Relaxed structures: Pnma CaZrO3(010) on Fm-3m GeTe(110)

3 cells of CaZrO3(010) on 4 of GeTe(110), with [100] along [001]; the film is strained by +3.1% and +0.6% in the plane and −1.0% along its normal. The learned potential PET-MAD placed the film on the substrate, for up to three pairs of terminations. DFT then relaxed up to 6 Å on each side of the interface, with the rest of the substrate held and the rest of the film rigid, and the same atoms of each slab alone.

The interface (30 Ca, 44 Ge, 90 O, 44 Te and 30 Zr atoms), relaxed in r2SCAN+rVV10:
238
Lattice="0 5.9447 0 -16.8142 0 0 0 0 56" pbc="T T F"
Te -16.812 2.885 7.188
Te -12.608 2.885 7.188
Te -8.405 2.885 7.188
Te -4.201 2.885 7.188
Ge -16.811 0.172 7.481
Ge -12.607 0.172 7.481
Ge -8.404 0.172 7.481
Ge -4.2 0.172 7.481
Ge -14.709 3.04 9.075
Ge -10.505 3.04 9.075
Ge -6.302 3.04 9.075
Ge -2.098 3.04 9.075
Te -14.71 5.878 9.318
Te -10.506 5.878 9.318
Te -6.303 5.878 9.318
Te -2.099 5.878 9.318
Te -12.611 2.919 11.518
Te -8.407 2.919 11.518
Te -4.204 2.919 11.518
Te 0 2.919 11.518
Ge -16.812 0.193 11.601
Ge -12.609 0.193 11.601
Ge -8.405 0.193 11.601
Ge -4.202 0.193 11.601
Te -14.713 0 13.554
Te -10.509 0 13.554
Te -6.305 0 13.554
Te -2.102 0 13.554
Ge -14.713 2.972 13.554
Ge -10.509 2.972 13.554
Ge -6.305 2.972 13.554
Ge -2.102 2.972 13.554
Ge -12.611 0 15.656
Ge -8.407 0 15.656
Ge -4.204 0 15.656
Ge 0 0 15.656
Te -12.611 2.972 15.656
Te -8.407 2.972 15.656
Te -4.204 2.972 15.656
Te 0 2.972 15.656
Te -14.713 0 17.758
Te -10.509 0 17.758
Te -6.305 0 17.758
Te -2.102 0 17.758
Ge -14.713 2.972 17.758
Ge -10.509 2.972 17.758
Ge -6.305 2.972 17.758
Ge -2.102 2.972 17.758
Ge -12.611 0 19.86
Ge -8.407 0 19.86
Ge -4.204 0 19.86
Ge 0 0 19.86
Te -12.611 2.972 19.86
Te -8.407 2.972 19.86
Te -4.204 2.972 19.86
Te 0 2.972 19.86
Te -14.713 0 21.961
Te -10.509 0 21.961
Te -6.305 0 21.961
Te -2.102 0 21.961
Ge -14.713 2.972 21.961
Ge -10.509 2.972 21.961
Ge -6.305 2.972 21.961
Ge -2.102 2.972 21.961
Ge -12.646 0.189 23.884
Te -16.778 2.923 23.932
Ge -0.147 0.145 23.95
Te -12.611 2.916 24.023
Te -4.248 2.94 24.012
Ge -8.28 0.203 24.065
Te -8.45 2.95 24.139
Ge -4.412 0.169 24.159
Ge -2.025 3.065 26.109
Te -2.049 5.9 26.054
Ge -6.245 3.149 26.201
Te -6.282 0.04 26.313
Ge -14.749 3.009 26.27
Te -14.764 5.843 26.258
Ge -10.495 3.113 26.473
Te -10.589 5.943 26.637
Ge -0.16 0.239 27.953
Te -4.016 3.094 28.037
Ge -12.82 0.232 28.147
Te -0.059 2.885 28.073
Te -8.345 2.948 28.243
Te -12.877 2.898 28.33
Ge -4.206 0.49 28.678
Ge -9.053 0.403 29.08
O -10.273 1.009 30.382
O -4.828 0.96 30.404
O -10.866 4.076 30.84
O -15.88 1.093 30.853
Zr -14.838 2.887 31.046
O -5.362 4.003 30.962
O -16.426 4.091 30.958
Zr -0.666 5.876 31.043
Zr -9.289 2.952 31.127
Zr -3.653 2.95 31.068
Zr -12.001 5.825 31.114
Zr -6.431 5.766 31.169
O -2.073 1.472 31.389
O -7.673 1.45 31.548
O -13.555 4.519 31.525
O -2.399 4.46 31.457
O -13.161 1.517 31.57
O -8.022 4.463 31.658
Ca -14.741 0.185 32.905
Ca -3.411 0.174 32.929
Ca -6.478 3.038 32.949
Ca -0.839 3.124 32.85
O -9.867 2.527 33.016
O -4.19 2.51 32.979
O -15.325 2.64 33.013
Ca -12.131 3.158 32.973
O -11.366 5.679 33.013
O -0.268 5.69 33.011
O -5.763 5.761 33.02
Ca -9.089 0.197 33.079
O -1.909 1.661 34.539
O -13.677 4.648 34.548
O -2.488 4.627 34.545
O -7.541 1.636 34.568
O -13.092 1.687 34.608
O -8.062 4.614 34.572
Zr -14.796 2.85 35.003
Zr -9.206 2.85 35.012
Zr -3.57 2.836 34.989
Zr -12.021 5.841 35.005
Zr -6.384 5.814 35.025
Zr -0.794 5.815 35.009
O -16.469 4.096 35.447
O -10.866 4.089 35.436
O -5.262 4.077 35.417
O -15.94 1.119 35.451
O -10.313 1.101 35.47
O -4.733 1.125 35.487
O -12.623 0.144 36.97
O -7.018 0.144 36.97
O -1.413 0.144 36.97
Ca -11.934 2.539 36.97
Ca -6.329 2.539 36.97
Ca -0.725 2.539 36.97
O -14.186 3.115 36.971
O -8.582 3.115 36.971
O -2.977 3.115 36.971
Ca -14.874 5.511 36.971
Ca -9.27 5.511 36.971
Ca -3.665 5.511 36.971
O -15.923 1.098 38.505
O -10.319 1.098 38.505
O -4.714 1.098 38.505
O -16.492 4.069 38.507
O -10.887 4.069 38.507
O -5.282 4.069 38.507
Zr -14.807 2.866 38.951
Zr -9.202 2.866 38.951
Zr -3.598 2.866 38.951
Zr -12.002 5.838 38.951
Zr -6.398 5.838 38.951
Zr -0.793 5.838 38.951
O -13.12 1.662 39.393
O -7.515 1.662 39.393
O -1.91 1.662 39.393
O -13.691 4.636 39.393
O -8.086 4.636 39.393
O -2.482 4.636 39.393
Ca -14.738 0.219 40.931
Ca -9.133 0.219 40.931
Ca -3.528 0.219 40.931
O -15.426 2.614 40.93
O -9.821 2.614 40.93
O -4.216 2.614 40.93
Ca -12.071 3.191 40.93
Ca -6.466 3.191 40.93
Ca -0.861 3.191 40.93
O -11.383 5.586 40.93
O -5.779 5.586 40.93
O -0.174 5.586 40.93
O -13.119 1.662 42.465
O -7.514 1.662 42.465
O -1.909 1.662 42.465
O -13.69 4.634 42.467
O -8.085 4.634 42.467
O -2.48 4.634 42.467
Zr -14.805 2.864 42.911
Zr -9.2 2.864 42.911
Zr -3.595 2.864 42.911
Zr -12.005 5.838 42.91
Zr -6.4 5.838 42.91
Zr -0.795 5.838 42.91
O -15.922 1.096 43.353
O -10.317 1.096 43.353
O -4.713 1.096 43.353
O -16.491 4.069 43.353
O -10.886 4.069 43.353
O -5.281 4.069 43.353
O -12.62 0.152 44.875
O -7.016 0.152 44.875
O -1.411 0.152 44.875
Ca -11.941 2.533 44.857
Ca -6.336 2.533 44.857
Ca -0.732 2.533 44.857
O -14.188 3.123 44.875
O -8.584 3.123 44.875
O -2.979 3.123 44.875
Ca -14.869 5.504 44.856
Ca -9.264 5.504 44.856
Ca -3.66 5.504 44.856
O -15.864 1.001 46.465
O -10.259 1.001 46.465
O -4.654 1.001 46.465
O -16.546 3.974 46.462
O -10.941 3.974 46.462
O -5.337 3.974 46.462
Zr -14.788 2.891 46.905
Zr -9.183 2.891 46.905
Zr -3.578 2.891 46.905
Zr -12.019 5.863 46.904
Zr -6.414 5.863 46.904
Zr -0.809 5.863 46.904
O -13.077 1.677 47.327
O -7.472 1.677 47.327
O -1.867 1.677 47.327
O -13.731 4.651 47.324
O -8.127 4.651 47.324
O -2.522 4.651 47.324
Ca -14.941 0.293 48.591
Ca -9.336 0.293 48.591
Ca -3.732 0.293 48.591
Ca -11.865 3.267 48.592
Ca -6.26 3.267 48.592
Ca -0.655 3.267 48.592
O -15.386 2.525 48.797
O -9.782 2.525 48.797
O -4.177 2.525 48.797
O -11.423 5.501 48.798
O -5.818 5.501 48.798
O -0.213 5.501 48.798

The strained slab of Pnma CaZrO3(010) alone (30 Ca, 90 O and 30 Zr atoms), relaxed in r2SCAN+rVV10:
150
Lattice="0 5.9447 0 -16.8142 0 0 0 0 32" pbc="T T F"
O -15.936 1.101 6.954
O -10.331 1.101 6.954
O -4.727 1.101 6.954
O -16.469 4.073 6.954
O -10.864 4.073 6.954
O -5.26 4.073 6.954
Zr -14.928 2.88 7.366
Zr -9.323 2.88 7.366
Zr -3.718 2.88 7.366
Zr -11.871 5.853 7.366
Zr -6.267 5.853 7.366
Zr -0.662 5.853 7.366
O -13.226 1.484 7.711
O -7.622 1.484 7.711
O -2.017 1.484 7.711
O -13.572 4.455 7.711
O -7.968 4.455 7.711
O -2.363 4.455 7.711
Ca -14.646 0.15 9.12
Ca -9.041 0.15 9.12
Ca -3.437 0.15 9.12
Ca -12.153 3.123 9.12
Ca -6.548 3.123 9.12
Ca -0.944 3.123 9.12
O -15.439 2.65 9.26
O -9.834 2.65 9.26
O -4.229 2.65 9.26
O -11.361 5.623 9.259
O -5.756 5.623 9.259
O -0.151 5.623 9.259
O -13.14 1.645 10.774
O -7.535 1.645 10.774
O -1.931 1.645 10.774
O -13.659 4.618 10.774
O -8.054 4.618 10.774
O -2.45 4.618 10.774
Zr -14.799 2.848 11.255
Zr -9.195 2.848 11.255
Zr -3.59 2.848 11.255
Zr -12 5.82 11.255
Zr -6.395 5.82 11.255
Zr -0.79 5.82 11.255
O -15.955 1.145 11.722
O -10.35 1.145 11.722
O -4.745 1.145 11.722
O -16.449 4.117 11.723
O -10.844 4.117 11.723
O -5.239 4.117 11.723
O -12.618 0.153 13.212
O -7.013 0.153 13.212
O -1.409 0.153 13.212
Ca -11.93 2.548 13.212
Ca -6.325 2.548 13.212
Ca -0.72 2.548 13.212
O -14.182 3.124 13.213
O -8.577 3.124 13.213
O -2.972 3.124 13.213
Ca -14.87 5.521 13.213
Ca -9.265 5.521 13.213
Ca -3.66 5.521 13.213
O -15.919 1.107 14.747
O -10.314 1.107 14.747
O -4.709 1.107 14.747
O -16.488 4.078 14.749
O -10.883 4.078 14.749
O -5.278 4.078 14.749
Zr -14.803 2.875 15.193
Zr -9.198 2.875 15.193
Zr -3.593 2.875 15.193
Zr -11.998 5.847 15.193
Zr -6.393 5.847 15.193
Zr -0.789 5.847 15.193
O -13.115 1.671 15.635
O -7.51 1.671 15.635
O -1.906 1.671 15.635
O -13.687 4.645 15.635
O -8.082 4.645 15.635
O -2.477 4.645 15.635
Ca -14.734 0.228 17.173
Ca -9.129 0.228 17.173
Ca -3.524 0.228 17.173
O -15.421 2.623 17.172
O -9.817 2.623 17.172
O -4.212 2.623 17.172
Ca -12.066 3.2 17.172
Ca -6.462 3.2 17.172
Ca -0.857 3.2 17.172
O -11.379 5.595 17.172
O -5.774 5.595 17.172
O -0.169 5.595 17.172
O -13.114 1.671 18.707
O -7.51 1.671 18.707
O -1.905 1.671 18.707
O -13.685 4.643 18.709
O -8.081 4.643 18.709
O -2.476 4.643 18.709
Zr -14.8 2.873 19.154
Zr -9.196 2.873 19.154
Zr -3.591 2.873 19.154
Zr -12.001 5.847 19.152
Zr -6.396 5.847 19.152
Zr -0.791 5.847 19.152
O -15.918 1.105 19.595
O -10.313 1.105 19.595
O -4.708 1.105 19.595
O -16.486 4.078 19.596
O -10.882 4.078 19.596
O -5.277 4.078 19.596
O -12.616 0.161 21.117
O -7.011 0.161 21.117
O -1.406 0.161 21.117
Ca -11.937 2.542 21.099
Ca -6.332 2.542 21.099
Ca -0.727 2.542 21.099
O -14.184 3.132 21.117
O -8.579 3.132 21.117
O -2.975 3.132 21.117
Ca -14.865 5.513 21.099
Ca -9.26 5.513 21.099
Ca -3.655 5.513 21.099
O -15.859 1.01 22.706
O -10.254 1.01 22.706
O -4.65 1.01 22.706
O -16.542 3.983 22.704
O -10.937 3.983 22.704
O -5.332 3.983 22.704
Zr -14.783 2.9 23.147
Zr -9.179 2.9 23.147
Zr -3.574 2.9 23.147
Zr -12.014 5.872 23.146
Zr -6.41 5.872 23.146
Zr -0.805 5.872 23.146
O -13.072 1.687 23.569
O -7.468 1.687 23.569
O -1.863 1.687 23.569
O -13.727 4.66 23.566
O -8.122 4.66 23.566
O -2.518 4.66 23.566
Ca -14.937 0.302 24.833
Ca -9.332 0.302 24.833
Ca -3.727 0.302 24.833
Ca -11.861 3.276 24.834
Ca -6.256 3.276 24.834
Ca -0.651 3.276 24.834
O -15.382 2.534 25.04
O -9.777 2.534 25.04
O -4.172 2.534 25.04
O -11.418 5.51 25.04
O -5.814 5.51 25.04
O -0.209 5.51 25.04

The interface (30 Ca, 44 Ge, 90 O, 44 Te and 30 Zr atoms), relaxed in r2SCAN+rVV10:
238
Lattice="0 5.9447 0 -16.8142 0 0 0 0 56" pbc="T T F"
Te -16.812 2.885 7.111
Te -12.608 2.885 7.111
Te -8.405 2.885 7.111
Te -4.201 2.885 7.111
Ge -16.811 0.172 7.404
Ge -12.607 0.172 7.404
Ge -8.404 0.172 7.404
Ge -4.2 0.172 7.404
Ge -14.709 3.04 8.998
Ge -10.505 3.04 8.998
Ge -6.302 3.04 8.998
Ge -2.098 3.04 8.998
Te -14.71 5.878 9.241
Te -10.506 5.878 9.241
Te -6.303 5.878 9.241
Te -2.099 5.878 9.241
Te -12.611 2.919 11.441
Te -8.407 2.919 11.441
Te -4.204 2.919 11.441
Te 0 2.919 11.441
Ge -16.812 0.193 11.524
Ge -12.609 0.193 11.524
Ge -8.405 0.193 11.524
Ge -4.202 0.193 11.524
Te -14.713 0 13.477
Te -10.509 0 13.477
Te -6.305 0 13.477
Te -2.102 0 13.477
Ge -14.713 2.972 13.477
Ge -10.509 2.972 13.477
Ge -6.305 2.972 13.477
Ge -2.102 2.972 13.477
Ge -12.611 0 15.579
Ge -8.407 0 15.579
Ge -4.204 0 15.579
Ge 0 0 15.579
Te -12.611 2.972 15.579
Te -8.407 2.972 15.579
Te -4.204 2.972 15.579
Te 0 2.972 15.579
Te -14.713 0 17.681
Te -10.509 0 17.681
Te -6.305 0 17.681
Te -2.102 0 17.681
Ge -14.713 2.972 17.681
Ge -10.509 2.972 17.681
Ge -6.305 2.972 17.681
Ge -2.102 2.972 17.681
Ge -12.611 0 19.782
Ge -8.407 0 19.782
Ge -4.204 0 19.782
Ge 0 0 19.782
Te -12.611 2.972 19.782
Te -8.407 2.972 19.782
Te -4.204 2.972 19.782
Te 0 2.972 19.782
Te -14.713 0 21.884
Te -10.509 0 21.884
Te -6.305 0 21.884
Te -2.102 0 21.884
Ge -14.713 2.972 21.884
Ge -10.509 2.972 21.884
Ge -6.305 2.972 21.884
Ge -2.102 2.972 21.884
Ge -4.193 5.828 23.793
Te -12.56 2.957 23.904
Te -0.022 2.998 23.859
Ge -16.662 5.827 23.898
Ge -8.609 0.089 24.041
Te -8.364 2.948 24.043
Te -4.242 3.002 23.995
Ge -12.406 0.074 24.051
Ge -14.705 2.917 26.046
Te -14.74 0.018 26.062
Te -10.51 0.011 26.119
Ge -2.043 2.841 26.12
Ge -10.411 3.094 26.107
Te -2.086 0.027 26.154
Ge -6.232 2.987 26.276
Te -6.259 0.138 26.573
Te -16.742 2.984 27.948
Ge -16.732 5.708 27.932
Te -12.689 3.203 28.032
Ge -4.036 5.811 28.093
Te -8.476 3.143 28.218
Te -3.961 3.092 28.165
Ge -8.009 0.626 28.929
Ge -13.789 1.143 29.16
O -7.177 0.853 30.619
O -12.775 0.83 30.662
Ca -2.223 4.521 30.82
O -1.711 0.793 30.858
Ca -16.453 1.553 30.896
Ca -10.624 1.624 30.862
Ca -4.984 1.608 30.87
O -11.289 3.769 30.892
O -5.657 3.792 30.883
O -0.153 3.811 30.916
Ca -13.392 4.447 30.98
Ca -7.751 4.404 31.011
O -14.545 2.882 32.224
O -15.104 5.876 32.196
O -9.514 5.889 32.196
O -3.994 0 32.332
O -8.956 2.864 32.255
O -3.312 2.961 32.297
Zr -7.826 1.146 32.75
Zr -2.237 1.165 32.731
Zr -16.289 4.146 32.715
Zr -10.636 4.159 32.693
Zr -5.002 4.162 32.701
Zr -13.492 1.173 32.766
O -12.367 5.301 33.138
O -6.802 5.275 33.137
O -11.756 2.279 33.175
O -6.151 2.277 33.166
O -0.512 2.29 33.208
O -1.12 5.316 33.262
Ca -10.729 0.83 34.736
Ca -5.089 0.825 34.739
O -14.076 1.396 34.705
O -8.459 1.389 34.695
Ca -13.374 3.812 34.749
Ca -2.183 3.789 34.749
O -15.599 4.385 34.746
O -10.024 4.382 34.735
O -4.445 4.376 34.747
Ca -16.37 0.802 34.762
O -2.872 1.419 34.754
Ca -7.758 3.797 34.751
O -11.767 2.358 36.256
O -6.163 2.358 36.256
O -0.558 2.358 36.256
O -12.336 5.329 36.257
O -6.731 5.329 36.257
O -1.127 5.329 36.257
Zr -13.451 1.154 36.702
Zr -7.847 1.154 36.702
Zr -2.242 1.154 36.702
Zr -16.256 4.126 36.702
Zr -10.651 4.126 36.702
Zr -5.046 4.126 36.702
O -14.569 2.922 37.144
O -8.964 2.922 37.144
O -3.359 2.922 37.144
O -15.14 5.897 37.144
O -9.535 5.897 37.144
O -3.931 5.897 37.144
O -12.832 0.902 38.681
O -7.228 0.902 38.681
O -1.623 0.902 38.681
Ca -16.187 1.479 38.682
Ca -10.582 1.479 38.682
Ca -4.977 1.479 38.682
O -11.27 3.874 38.681
O -5.665 3.874 38.681
O -0.061 3.874 38.681
Ca -13.52 4.452 38.681
Ca -7.915 4.452 38.681
Ca -2.31 4.452 38.681
O -14.568 2.922 40.216
O -8.963 2.922 40.216
O -3.358 2.922 40.216
O -15.139 5.894 40.218
O -9.534 5.894 40.218
O -3.929 5.894 40.218
Zr -13.454 1.154 40.661
Zr -7.849 1.154 40.661
Zr -2.244 1.154 40.661
Zr -16.254 4.124 40.662
Zr -10.649 4.124 40.662
Zr -5.044 4.124 40.662
O -11.766 2.356 41.104
O -6.162 2.356 41.104
O -0.557 2.356 41.104
O -12.335 5.329 41.104
O -6.73 5.329 41.104
O -1.125 5.329 41.104
Ca -16.323 0.827 42.642
Ca -10.719 0.827 42.642
Ca -5.114 0.827 42.642
O -14.072 1.404 42.641
O -8.467 1.404 42.641
O -2.862 1.404 42.641
Ca -13.383 3.799 42.641
Ca -7.778 3.799 42.641
Ca -2.174 3.799 42.641
O -15.635 4.375 42.642
O -10.03 4.375 42.642
O -4.426 4.375 42.642
O -11.767 2.358 44.176
O -6.163 2.358 44.176
O -0.558 2.358 44.176
O -12.336 5.329 44.177
O -6.731 5.329 44.177
O -1.127 5.329 44.177
Zr -13.457 1.123 44.607
Zr -7.853 1.123 44.607
Zr -2.248 1.123 44.607
Zr -16.25 4.095 44.607
Zr -10.646 4.095 44.607
Zr -5.041 4.095 44.607
O -14.579 2.898 45.08
O -8.975 2.898 45.08
O -3.37 2.898 45.08
O -15.129 5.872 45.078
O -9.525 5.872 45.078
O -3.92 5.872 45.078
O -12.821 0.909 46.599
O -7.216 0.909 46.599
O -1.612 0.909 46.599
O -11.281 3.882 46.599
O -5.676 3.882 46.599
O -0.071 3.882 46.599
Ca -16.113 1.406 46.729
Ca -10.508 1.406 46.729
Ca -4.904 1.406 46.729
Ca -13.595 4.379 46.73
Ca -7.99 4.379 46.73
Ca -2.385 4.379 46.73
O -14.666 2.737 48.151
O -9.062 2.737 48.151
O -3.457 2.737 48.151
O -15.041 5.709 48.151
O -9.436 5.709 48.151
O -3.832 5.709 48.151
Zr -13.326 1.16 48.494
Zr -7.721 1.16 48.494
Zr -2.116 1.16 48.494
Zr -16.383 4.131 48.495
Zr -10.779 4.131 48.495
Zr -5.174 4.131 48.495
O -11.767 2.329 48.888
O -6.162 2.329 48.888
O -0.558 2.329 48.888
O -12.334 5.303 48.887
O -6.729 5.303 48.887
O -1.125 5.303 48.887

The strained slab of Pnma CaZrO3(010) alone (30 Ca, 90 O and 30 Zr atoms), relaxed in r2SCAN+rVV10:
150
Lattice="0 5.9447 0 -16.8142 0 0 0 0 32" pbc="T T F"
O -12.843 0.815 6.971
O -7.237 0.815 6.971
O -1.635 0.816 6.971
O -11.219 3.788 6.971
O -5.613 3.788 6.971
O -0.01 3.788 6.971
Ca -16.368 1.561 7.173
Ca -10.762 1.562 7.173
Ca -5.157 1.561 7.173
Ca -13.299 4.534 7.173
Ca -7.693 4.533 7.173
Ca -2.09 4.534 7.173
O -14.507 2.943 8.429
O -8.902 2.942 8.428
O -3.296 2.944 8.431
O -15.16 5.915 8.429
O -9.555 5.915 8.429
O -3.951 5.916 8.431
Zr -13.447 1.184 8.858
Zr -7.843 1.184 8.858
Zr -2.238 1.184 8.859
Zr -16.219 4.157 8.858
Zr -10.614 4.157 8.858
Zr -5.01 4.157 8.859
O -11.691 2.266 9.302
O -6.086 2.266 9.302
O -0.481 2.266 9.302
O -12.371 5.238 9.302
O -6.766 5.238 9.302
O -1.161 5.239 9.302
Ca -16.301 0.821 10.909
Ca -10.696 0.821 10.909
Ca -5.091 0.821 10.908
O -14.049 1.405 10.88
O -8.444 1.405 10.88
O -2.84 1.405 10.881
Ca -13.367 3.793 10.908
Ca -7.762 3.792 10.908
Ca -2.157 3.793 10.908
O -15.618 4.378 10.881
O -10.014 4.378 10.881
O -4.409 4.378 10.881
O -11.748 2.357 12.405
O -6.143 2.357 12.405
O -0.538 2.357 12.405
O -12.317 5.328 12.406
O -6.712 5.328 12.406
O -1.107 5.328 12.406
Zr -13.432 1.153 12.851
Zr -7.827 1.153 12.851
Zr -2.223 1.153 12.851
Zr -16.236 4.125 12.85
Zr -10.632 4.125 12.85
Zr -5.027 4.125 12.85
O -14.549 2.921 13.293
O -8.944 2.921 13.293
O -3.34 2.921 13.293
O -15.121 5.896 13.292
O -9.516 5.896 13.292
O -3.911 5.896 13.292
O -12.813 0.901 14.83
O -7.208 0.901 14.83
O -1.603 0.901 14.83
Ca -16.167 1.479 14.83
Ca -10.563 1.479 14.83
Ca -4.958 1.479 14.83
O -11.251 3.873 14.83
O -5.646 3.873 14.83
O -0.041 3.873 14.83
Ca -13.501 4.451 14.829
Ca -7.896 4.451 14.829
Ca -2.291 4.451 14.829
O -14.548 2.922 16.365
O -8.943 2.922 16.365
O -3.339 2.922 16.365
O -15.119 5.893 16.367
O -9.515 5.893 16.367
O -3.91 5.893 16.367
Zr -13.434 1.153 16.81
Zr -7.83 1.153 16.81
Zr -2.225 1.153 16.81
Zr -16.235 4.123 16.811
Zr -10.63 4.123 16.811
Zr -5.025 4.123 16.811
O -11.747 2.355 17.253
O -6.142 2.355 17.253
O -0.537 2.355 17.253
O -12.316 5.328 17.253
O -6.711 5.328 17.253
O -1.106 5.328 17.253
Ca -16.304 0.826 18.79
Ca -10.699 0.826 18.79
Ca -5.094 0.826 18.79
O -14.052 1.403 18.79
O -8.447 1.403 18.79
O -2.843 1.403 18.79
Ca -13.364 3.799 18.789
Ca -7.759 3.799 18.789
Ca -2.154 3.799 18.789
O -15.616 4.375 18.79
O -10.011 4.375 18.79
O -4.406 4.375 18.79
O -11.748 2.357 20.325
O -6.143 2.357 20.325
O -0.538 2.357 20.325
O -12.317 5.328 20.326
O -6.712 5.328 20.326
O -1.107 5.328 20.326
Zr -13.438 1.122 20.756
Zr -7.833 1.122 20.756
Zr -2.228 1.122 20.756
Zr -16.231 4.094 20.755
Zr -10.626 4.094 20.755
Zr -5.022 4.094 20.755
O -14.56 2.897 21.229
O -8.955 2.897 21.229
O -3.35 2.897 21.229
O -15.11 5.872 21.227
O -9.505 5.872 21.227
O -3.9 5.872 21.227
O -12.802 0.909 22.747
O -7.197 0.909 22.747
O -1.592 0.909 22.747
O -11.262 3.881 22.748
O -5.657 3.881 22.748
O -0.052 3.881 22.748
Ca -16.094 1.405 22.877
Ca -10.489 1.405 22.877
Ca -4.884 1.405 22.877
Ca -13.576 4.378 22.879
Ca -7.971 4.378 22.879
Ca -2.366 4.378 22.879
O -14.647 2.736 24.299
O -9.042 2.736 24.299
O -3.438 2.736 24.299
O -15.022 5.708 24.299
O -9.417 5.708 24.299
O -3.812 5.708 24.299
Zr -13.306 1.159 24.643
Zr -7.701 1.159 24.643
Zr -2.097 1.159 24.643
Zr -16.364 4.13 24.643
Zr -10.759 4.13 24.643
Zr -5.154 4.13 24.643
O -11.748 2.328 25.037
O -6.143 2.328 25.037
O -0.538 2.328 25.037
O -12.315 5.302 25.036
O -6.71 5.302 25.036
O -1.105 5.302 25.036
